Relaxed structures: La3Fe2B2N3

Films of La3Fe2B2N3 with (100) faces were cut to different thicknesses. Each has the bulk's composition, and bare surfaces. Indices refer to the conventional cell of the ordered crystal (I4/mmm). The in-plane lattice was held at the bulk's, and all atoms relaxed.

La3Fe2B2N3 (I4/mmm), spin-polarized, relaxed in PBEsol:
{"group": "I4/mmm", "cell": {"a": 3.639, "c": 20.8}, "sites": [["B", "4e", 0, 0, 0.1925], ["Fe", "4d", 0, 0.5, 0.25], ["La", "2a", 0, 0, 0], ["La", "4e", 0, 0, 0.3721], ["N", "2b", 0, 0, 0.5], ["N", "4e", 0, 0, 0.122]]}

La3Fe2B2N3 (I4/mmm), spin-polarized, relaxed in r2SCAN+rVV10:
{"group": "I4/mmm", "cell": {"a": 3.661, "c": 21.34}, "sites": [["B", "4e", 0, 0, 0.1881], ["Fe", "4d", 0, 0.5, 0.25], ["La", "2a", 0, 0, 0], ["La", "4e", 0, 0, 0.3736], ["N", "2b", 0, 0, 0.5], ["N", "4e", 0, 0, 0.1204]]}

The (100) surface of La3Fe2B2N3 (I4/mmm), 3.6 Å film, spin-polarized, relaxed in r2SCAN:
20
Lattice="21.4246 0 0 0 3.6705 0 0 0 14.8195" pbc="T T F"
La 10.712 1.835 6.201
La 2.33 1.835 6.499
La 19.095 1.835 6.499
Fe 5.54 0 6.716
Fe 15.885 0 6.716
N 8.271 1.835 6.783
N 13.154 1.835 6.783
B 6.879 1.835 6.959
B 14.546 1.835 6.959
N 0 1.835 7.234
N 10.712 0 7.585
B 3.834 0 7.861
B 17.591 0 7.861
N 2.442 0 8.037
N 18.983 0 8.037
Fe 5.172 1.835 8.103
Fe 16.252 1.835 8.103
La 8.382 0 8.321
La 13.042 0 8.321
La 0 0 8.618

The (100) surface of La3Fe2B2N3 (I4/mmm), 3.6 Å film, spin-polarized, relaxed in PBEsol:
20
Lattice="20.7999 0 0 0 3.6391 0 0 0 14.8195" pbc="T T F"
La 10.4 1.82 6.054
N 8.007 1.82 6.633
N 12.793 1.82 6.633
La 2.327 1.82 6.655
B 6.605 1.82 6.75
B 14.195 1.82 6.75
La 18.473 1.82 6.655
Fe 5.316 0 6.791
Fe 15.484 0 6.791
N 10.4 0 7.449
N 0 1.82 7.37
Fe 5.084 1.82 8.028
Fe 15.716 1.82 8.028
B 3.795 0 8.07
B 17.005 0 8.07
N 2.393 0 8.187
La 8.073 0 8.165
La 12.727 0 8.165
N 18.407 0 8.187
La 0 0 8.766

The (100) surface of La3Fe2B2N3 (I4/mmm), 3.6 Å film, spin-polarized, relaxed in r2SCAN+rVV10:
20
Lattice="21.3378 0 0 0 3.6606 0 0 0 14.8195" pbc="T T F"
La 10.669 1.83 6.156
La 2.306 1.83 6.512
La 19.032 1.83 6.512
Fe 5.512 0 6.713
Fe 15.826 0 6.713
N 8.24 1.83 6.765
N 13.098 1.83 6.765
B 6.851 1.83 6.946
B 14.487 1.83 6.946
N 0 1.83 7.266
N 10.669 0 7.553
B 3.818 0 7.874
B 17.519 0 7.874
N 2.429 0 8.054
N 18.909 0 8.054
Fe 5.157 1.83 8.106
Fe 16.181 1.83 8.106
La 8.363 0 8.308
La 12.975 0 8.308
La 0 0 8.664

The (100) surface of La3Fe2B2N3 (I4/mmm), 5.5 Å film, spin-polarized, relaxed in r2SCAN:
30
Lattice="21.4246 0 0 0 3.6705 0 0 0 16.6391" pbc="T T F"
La 2.382 1.835 6.441
La 19.043 1.835 6.441
N 8.137 1.835 6.512
La 10.712 1.835 6.54
N 13.288 1.835 6.512
N 0 1.835 6.609
B 6.787 1.835 6.713
B 14.638 1.835 6.713
Fe 5.438 0 6.782
Fe 15.987 0 6.782
La 0 0 8.32
N 2.472 0 8.32
B 3.896 0 8.32
La 8.098 0 8.32
N 10.712 0 8.32
La 13.326 0 8.32
B 17.528 0 8.32
N 18.953 0 8.32
Fe 5.347 1.835 8.32
Fe 16.078 1.835 8.32
Fe 5.438 0 9.857
Fe 15.987 0 9.857
B 6.787 1.835 9.926
B 14.638 1.835 9.926
N 0 1.835 10.03
N 8.137 1.835 10.127
La 10.712 1.835 10.099
N 13.288 1.835 10.127
La 2.382 1.835 10.198
La 19.043 1.835 10.198

The (100) surface of La3Fe2B2N3 (I4/mmm), 5.5 Å film, spin-polarized, relaxed in PBEsol:
30
Lattice="20.7999 0 0 0 3.6391 0 0 0 16.6391" pbc="T T F"
La 2.381 1.82 6.488
N 7.885 1.82 6.518
La 10.4 1.82 6.55
N 12.915 1.82 6.518
La 18.419 1.82 6.488
N 0 1.82 6.622
B 6.528 1.82 6.728
B 14.272 1.82 6.728
Fe 5.259 0 6.808
Fe 15.541 0 6.808
La 0 0 8.32
N 2.409 0 8.32
B 3.849 0 8.32
La 7.834 0 8.32
N 10.4 0 8.32
La 12.966 0 8.32
B 16.951 0 8.32
N 18.391 0 8.32
Fe 5.156 1.82 8.32
Fe 15.643 1.82 8.32
Fe 5.259 0 9.831
Fe 15.541 0 9.831
B 6.528 1.82 9.911
B 14.272 1.82 9.911
N 0 1.82 10.017
N 7.885 1.82 10.121
La 10.4 1.82 10.089
N 12.915 1.82 10.121
La 2.381 1.82 10.151
La 18.419 1.82 10.151

The (100) surface of La3Fe2B2N3 (I4/mmm), 5.5 Å film, spin-polarized, relaxed in r2SCAN+rVV10:
30
Lattice="21.3378 0 0 0 3.6606 0 0 0 16.6391" pbc="T T F"
La 2.381 1.83 6.444
La 18.957 1.83 6.444
N 8.105 1.83 6.51
La 10.669 1.83 6.539
N 13.233 1.83 6.51
N 0 1.83 6.611
B 6.754 1.83 6.709
B 14.584 1.83 6.709
Fe 5.414 0 6.778
Fe 15.923 0 6.778
La 0 0 8.32
N 2.461 0 8.32
B 3.885 0 8.32
La 8.064 0 8.32
N 10.669 0 8.32
La 13.274 0 8.32
B 17.452 0 8.32
N 18.877 0 8.32
Fe 5.322 1.83 8.32
Fe 16.016 1.83 8.32
Fe 5.414 0 9.861
Fe 15.923 0 9.861
B 6.754 1.83 9.93
B 14.584 1.83 9.93
N 0 1.83 10.028
N 8.105 1.83 10.129
La 10.669 1.83 10.1
N 13.233 1.83 10.129
La 2.381 1.83 10.195
La 18.957 1.83 10.195

The (100) surface of La3Fe2B2N3 (I4/mmm), 7.3 Å film, spin-polarized, relaxed in r2SCAN:
40
Lattice="21.4246 0 0 0 3.6705 0 0 0 18.4586" pbc="T T F"
La 10.712 1.835 6.322
La 2.454 1.835 6.55
N 8.098 1.835 6.488
N 13.327 1.835 6.488
La 18.97 1.835 6.55
B 6.764 1.835 6.742
B 14.661 1.835 6.742
Fe 5.445 0 6.858
Fe 15.98 0 6.858
N 0 1.835 6.907
N 10.712 0 7.77
N 2.487 0 8.245
N 18.937 0 8.245
La 8.06 0 8.268
La 13.364 0 8.268
La 0 0 8.434
B 3.942 0 8.354
B 17.482 0 8.354
Fe 5.363 1.835 8.357
Fe 16.062 1.835 8.357
La 10.712 1.835 10.025
Fe 5.349 0 10.102
Fe 16.075 0 10.102
B 6.77 1.835 10.105
B 14.655 1.835 10.105
La 2.652 1.835 10.191
N 8.225 1.835 10.214
N 13.2 1.835 10.214
La 18.773 1.835 10.191
N 0 1.835 10.689
N 10.712 0 11.552
Fe 5.268 1.835 11.601
Fe 16.157 1.835 11.601
B 3.948 0 11.716
B 17.476 0 11.716
La 8.258 0 11.909
La 13.166 0 11.909
N 2.614 0 11.97
N 18.81 0 11.97
La 0 0 12.137

The (100) surface of La3Fe2B2N3 (I4/mmm), 7.3 Å film, spin-polarized, relaxed in PBEsol:
40
Lattice="20.7999 0 0 0 3.6391 0 0 0 18.4586" pbc="T T F"
La 10.4 1.82 6.271
N 7.837 1.82 6.48
N 12.963 1.82 6.48
La 2.432 1.82 6.628
La 18.368 1.82 6.628
B 6.486 1.82 6.74
B 14.314 1.82 6.74
Fe 5.267 0 6.891
Fe 15.533 0 6.891
N 0 1.82 6.967
N 10.4 0 7.726
La 7.813 0 8.229
La 12.987 0 8.229
N 2.431 0 8.286
N 18.369 0 8.286
B 3.895 0 8.417
B 16.905 0 8.417
Fe 5.187 1.82 8.361
Fe 15.613 1.82 8.361
La 0 0 8.51
La 10.4 1.82 9.948
B 6.505 1.82 10.042
B 14.295 1.82 10.042
Fe 5.213 0 10.098
Fe 15.587 0 10.098
La 2.587 1.82 10.229
N 7.969 1.82 10.173
N 12.831 1.82 10.173
La 18.213 1.82 10.229
N 0 1.82 10.733
N 10.4 0 11.491
Fe 5.133 1.82 11.567
Fe 15.667 1.82 11.567
B 3.914 0 11.719
B 16.886 0 11.719
La 7.968 0 11.83
La 12.832 0 11.83
N 2.563 0 11.979
N 18.237 0 11.979
La 0 0 12.188

The (100) surface of La3Fe2B2N3 (I4/mmm), 7.3 Å film, spin-polarized, relaxed in r2SCAN+rVV10:
40
Lattice="21.3378 0 0 0 3.6606 0 0 0 18.4586" pbc="T T F"
La 10.669 1.83 6.317
N 8.067 1.83 6.486
N 13.271 1.83 6.486
La 2.442 1.83 6.554
La 18.896 1.83 6.554
B 6.732 1.83 6.739
B 14.606 1.83 6.739
Fe 5.423 0 6.857
Fe 15.915 0 6.857
N 0 1.83 6.916
N 10.669 0 7.776
N 2.476 0 8.249
N 18.862 0 8.249
La 8.028 0 8.271
La 13.31 0 8.271
B 3.931 0 8.36
B 17.407 0 8.36
Fe 5.34 1.83 8.358
Fe 15.998 1.83 8.358
La 0 0 8.452
La 10.669 1.83 10.006
Fe 5.329 0 10.101
Fe 16.009 0 10.101
B 6.738 1.83 10.098
B 14.6 1.83 10.098
La 2.641 1.83 10.187
N 8.193 1.83 10.209
N 13.145 1.83 10.209
La 18.697 1.83 10.187
N 0 1.83 10.683
N 10.669 0 11.543
Fe 5.246 1.83 11.602
Fe 16.092 1.83 11.602
B 3.937 0 11.72
B 17.401 0 11.72
La 8.227 0 11.904
La 13.111 0 11.904
N 2.602 0 11.972
N 18.736 0 11.972
La 0 0 12.141
